Relaxed structures: In(101) on Sc2Si2O7(110) (thortveitite structure)

The metal film is strained to fit the substrate, and the learned potential PET-MAD placed it. DFT then relaxed the substrate's upper half and the film's two nearest planes, with the rest of the film rigid.

The strained film alone (40 In atoms), relaxed in r2SCAN+rVV10:
40
Lattice="3.9585 5.2934 0 -10.7896 10.5868 0 0 0 30.898" pbc="T T F"
In -0.309 3.231 17.408
In 1.677 5.876 17.412
In -5.109 7.028 17.403
In -1.299 6.993 17.402
In -3.111 9.657 17.447
In -6.214 10.531 17.439
In -9.741 10.824 17.427
In -4.259 13.205 17.443
In -7.729 13.435 17.387
In -3.297 4.374 17.466
In 1.273 2.264 20.016
In -2.135 2.682 19.976
In 3.245 4.885 20.015
In -0.167 5.338 19.985
In -3.254 6.257 19.964
In -1.275 8.878 19.978
In -4.894 9.055 20
In -8.07 9.83 19.999
In -2.907 11.715 19.988
In -6.086 12.468 20.003
In -0.462 1.521 22.558
In 1.517 4.168 22.558
In -1.828 4.697 22.558
In -5.174 5.227 22.558
In 0.151 7.344 22.558
In -3.195 7.873 22.558
In -6.54 8.403 22.558
In -4.561 11.049 22.558
In -7.906 11.579 22.558
In -5.927 14.226 22.558
In -0.41 3.582 25.257
In -3.756 4.112 25.257
In 1.569 6.229 25.257
In -1.777 6.758 25.257
In -5.122 7.288 25.257
In -3.143 9.934 25.257
In -6.488 10.464 25.257
In -9.834 10.993 25.257
In -4.509 13.11 25.257
In -7.854 13.64 25.257

The substrate's slab alone (56 O, 16 Sc and 16 Si atoms), relaxed in r2SCAN+rVV10:
88
Lattice="3.9585 5.2934 0 -10.7896 10.5868 0 0 0 30.898" pbc="T T F"
O 0.089 0.569 5.5
O -5.306 5.862 5.5
O -0.63 5.862 5.5
O -6.024 11.156 5.5
O -2.895 2.841 5.71
O 1.782 2.841 5.71
O -8.29 8.134 5.71
O -3.613 8.134 5.71
Sc -2.041 4.608 6.15
Sc 2.635 4.608 6.15
Sc -7.436 9.902 6.15
Sc -2.76 9.902 6.15
Si 1.006 1.584 6.372
Si -4.389 6.877 6.372
Si 0.288 6.877 6.372
Si -5.107 12.171 6.372
O -3.303 5.864 7.137
O 1.374 5.864 7.137
O -8.697 11.158 7.137
O -4.021 11.158 7.137
O 0.073 2.179 7.575
O -5.322 7.473 7.575
O -0.645 7.473 7.575
O -6.04 12.766 7.575
O -1.436 4.307 8.031
O -6.831 9.6 8.031
O -2.154 9.6 8.031
O -7.549 14.894 8.031
Si -0.545 3.122 8.72
Si -5.94 8.415 8.72
Si -1.263 8.415 8.72
Si -6.658 13.709 8.72
Sc -2.869 5.521 9.165
Sc 1.808 5.521 9.165
Sc -8.264 10.814 9.165
Sc -3.587 10.814 9.165
O -1.494 2.132 9.595
O 0.653 3.803 9.593
O -6.888 7.425 9.595
O -2.212 7.425 9.595
O -4.742 9.096 9.593
O -0.065 9.096 9.593
O -7.607 12.718 9.595
O -5.46 14.39 9.593
O -4.271 6.284 10.573
O 0.406 6.284 10.573
O -9.665 11.577 10.573
O -4.989 11.577 10.573
O -1.778 4.669 10.755
O 2.898 4.669 10.755
O -7.173 9.962 10.755
O -2.496 9.962 10.755
Sc -2.883 2.896 11.09
Sc 1.794 2.896 11.09
Sc -8.277 8.189 11.09
Sc -3.601 8.189 11.09
Si -5.19 5.334 11.531
Si -0.513 5.334 11.531
Si -10.585 10.628 11.531
Si -5.908 10.628 11.531
O 0.379 4.152 12.224
O -5.016 9.446 12.224
O -0.339 9.446 12.224
O -5.734 14.739 12.224
O -0.332 1.048 12.667
O -5.727 6.341 12.667
O -1.05 6.341 12.667
O -6.445 11.635 12.667
O -2.413 2.578 13.106
O -7.808 7.872 13.106
O -3.131 7.872 13.106
O -8.526 13.165 13.106
Si -1.3 1.593 13.869
Si -6.694 6.886 13.869
Si -2.018 6.886 13.869
Si -7.413 12.18 13.869
Sc -3.66 3.853 14.092
Sc 1.017 3.853 14.092
Sc -9.055 9.147 14.092
Sc -4.378 9.147 14.092
O -2.77 5.607 14.514
O 1.906 5.607 14.514
O -8.165 10.9 14.514
O -3.488 10.9 14.514
O -0.408 2.618 14.755
O -5.803 7.911 14.755
O -1.126 7.911 14.755
O -6.521 13.204 14.755

The strained film alone (40 In atoms), relaxed in r2SCAN+rVV10:
40
Lattice="3.9585 5.2934 0 -10.7896 10.5868 0 0 0 30.898" pbc="T T F"
In -0.209 3.12 17.259
In -3.554 3.65 17.259
In 1.771 5.767 17.259
In -1.575 6.296 17.259
In -4.92 6.826 17.259
In -2.941 9.472 17.259
In -6.286 10.002 17.259
In -9.632 10.531 17.259
In -4.307 12.649 17.259
In -7.653 13.178 17.26
In 1.247 2.031 19.841
In -2.099 2.56 19.841
In 3.226 4.678 19.841
In -0.12 5.207 19.841
In -3.465 5.736 19.841
In -1.486 8.383 19.841
In -4.831 8.912 19.841
In -8.177 9.442 19.841
In -2.852 11.559 19.841
In -6.197 12.088 19.841
In -0.664 1.347 22.382
In 1.316 3.994 22.382
In -2.03 4.523 22.382
In -0.051 7.17 22.382
In -3.396 7.699 22.382
In -6.741 8.228 22.382
In -1.417 10.346 22.382
In -4.762 10.875 22.382
In -8.108 11.404 22.382
In -6.128 14.051 22.382
In -0.612 3.408 25.081
In -3.957 3.937 25.081
In 1.367 6.055 25.081
In -1.978 6.584 25.081
In -5.324 7.113 25.081
In -3.344 9.76 25.081
In -6.69 10.289 25.081
In -10.035 10.819 25.081
In -4.71 12.936 25.081
In -8.056 13.465 25.081
